Relaxed structures: Au(111) on CaMoO4(001) (scheelite structure)

The metal film is strained to fit the substrate, and the learned potential PET-MAD placed it. DFT then relaxed the substrate's upper half and the film's two nearest planes, with the rest of the film rigid.

The substrate's slab alone (16 Ca, 16 Mo and 64 O atoms), relaxed in r2SCAN+rVV10:
96
Lattice="5.202 0 0 0 20.808 0 0 0 30.9617" pbc="T T F"
O 4.338 1.443 5.5
O 0.867 3.76 5.501
O 4.338 6.645 5.5
O 0.867 8.961 5.501
O 4.338 11.847 5.5
O 0.867 14.164 5.501
O 4.338 17.049 5.5
O 0.867 19.366 5.501
Ca 2.603 0 6.517
Mo 0.002 2.601 6.484
Ca 2.603 5.202 6.517
Mo 0.002 7.803 6.484
Ca 2.603 10.404 6.517
Mo 0.002 13.005 6.484
Ca 2.603 15.606 6.517
Mo 0.002 18.207 6.484
O 1.293 1.712 7.385
O 3.912 3.489 7.385
O 1.293 6.915 7.385
O 3.912 8.691 7.385
O 1.293 12.117 7.385
O 3.912 13.893 7.385
O 1.293 17.319 7.385
O 3.912 19.095 7.385
O 3.952 0.84 8.303
O 1.252 4.361 8.304
O 3.952 6.042 8.303
O 1.252 9.563 8.304
O 3.952 11.244 8.303
O 1.252 14.765 8.304
O 3.952 16.446 8.303
O 1.252 19.967 8.304
Ca 2.602 2.601 9.239
Ca 2.602 7.803 9.239
Ca 2.602 13.005 9.239
Ca 2.602 18.207 9.239
Mo 0.001 0 9.254
Mo 0.001 5.202 9.254
Mo 0.001 10.404 9.254
Mo 0.001 15.606 9.254
O 0.794 1.262 10.218
O 4.408 3.94 10.218
O 0.794 6.464 10.218
O 4.408 9.142 10.218
O 0.794 11.666 10.218
O 4.408 14.344 10.218
O 0.794 16.868 10.218
O 4.408 19.546 10.218
O 3.402 1.24 11.126
O 1.799 3.962 11.125
O 3.402 6.443 11.126
O 1.799 9.164 11.125
O 3.402 11.645 11.126
O 1.799 14.366 11.125
O 3.402 16.846 11.126
O 1.799 19.568 11.125
Mo 2.602 -0.001 12.104
Ca 0.001 2.6 12.098
Mo 2.602 5.201 12.104
Ca 0.001 7.803 12.098
Mo 2.602 10.403 12.104
Ca 0.001 13.005 12.098
Mo 2.602 15.605 12.104
Ca 0.001 18.206 12.098
O 1.35 0.854 13.045
O 3.854 4.347 13.044
O 1.35 6.056 13.045
O 3.854 9.549 13.044
O 1.35 11.258 13.045
O 3.854 14.751 13.044
O 1.35 16.46 13.045
O 3.854 19.953 13.044
O 3.889 1.703 13.953
O 1.316 3.498 13.951
O 3.889 6.905 13.953
O 1.316 8.7 13.951
O 3.889 12.107 13.953
O 1.316 13.902 13.951
O 3.889 17.309 13.953
O 1.316 19.104 13.951
Ca 0.001 0 14.825
Ca 0.001 5.202 14.825
Ca 0.001 10.404 14.825
Ca 0.001 15.606 14.825
Mo 2.602 2.601 14.851
Mo 2.602 7.803 14.851
Mo 2.602 13.005 14.851
Mo 2.602 18.207 14.851
O 1.731 1.451 15.838
O 3.472 3.753 15.838
O 1.731 6.653 15.838
O 3.472 8.955 15.838
O 1.731 11.855 15.838
O 3.472 14.157 15.838
O 1.731 17.057 15.838
O 3.472 19.359 15.838

The strained film alone (56 Au atoms), relaxed in r2SCAN+rVV10:
56
Lattice="5.202 0 0 0 20.808 0 0 0 30.9617" pbc="T T F"
Au 0.354 0.678 18.253
Au 2.955 2.164 18.253
Au 0.354 3.65 18.253
Au 2.955 5.136 18.253
Au 0.354 6.623 18.253
Au 2.955 8.109 18.253
Au 0.354 9.595 18.253
Au 2.955 11.082 18.253
Au 0.354 12.568 18.253
Au 2.955 14.054 18.253
Au 0.354 15.54 18.253
Au 2.955 17.027 18.253
Au 0.354 18.513 18.253
Au 2.955 19.999 18.253
Au 2.075 0.679 20.538
Au 4.676 2.166 20.538
Au 2.075 3.652 20.538
Au 4.676 5.138 20.538
Au 2.075 6.624 20.538
Au 4.676 8.111 20.538
Au 2.075 9.597 20.538
Au 4.676 11.083 20.538
Au 2.075 12.57 20.538
Au 4.676 14.056 20.538
Au 2.075 15.542 20.538
Au 4.676 17.028 20.538
Au 2.075 18.515 20.538
Au 4.676 20.001 20.538
Au 3.796 0.683 22.796
Au 1.195 2.169 22.796
Au 3.796 3.655 22.796
Au 1.195 5.141 22.796
Au 3.796 6.628 22.796
Au 1.195 8.114 22.796
Au 3.796 9.6 22.796
Au 1.195 11.087 22.796
Au 3.796 12.573 22.796
Au 1.195 14.059 22.796
Au 3.796 15.545 22.796
Au 1.195 17.032 22.796
Au 3.796 18.518 22.796
Au 1.195 20.004 22.796
Au 0.328 0.683 25.164
Au 2.929 2.169 25.164
Au 0.328 3.655 25.164
Au 2.929 5.141 25.164
Au 0.328 6.628 25.164
Au 2.929 8.114 25.164
Au 0.328 9.6 25.164
Au 2.929 11.087 25.164
Au 0.328 12.573 25.164
Au 2.929 14.059 25.164
Au 0.328 15.545 25.164
Au 2.929 17.032 25.164
Au 0.328 18.518 25.164
Au 2.929 20.004 25.164
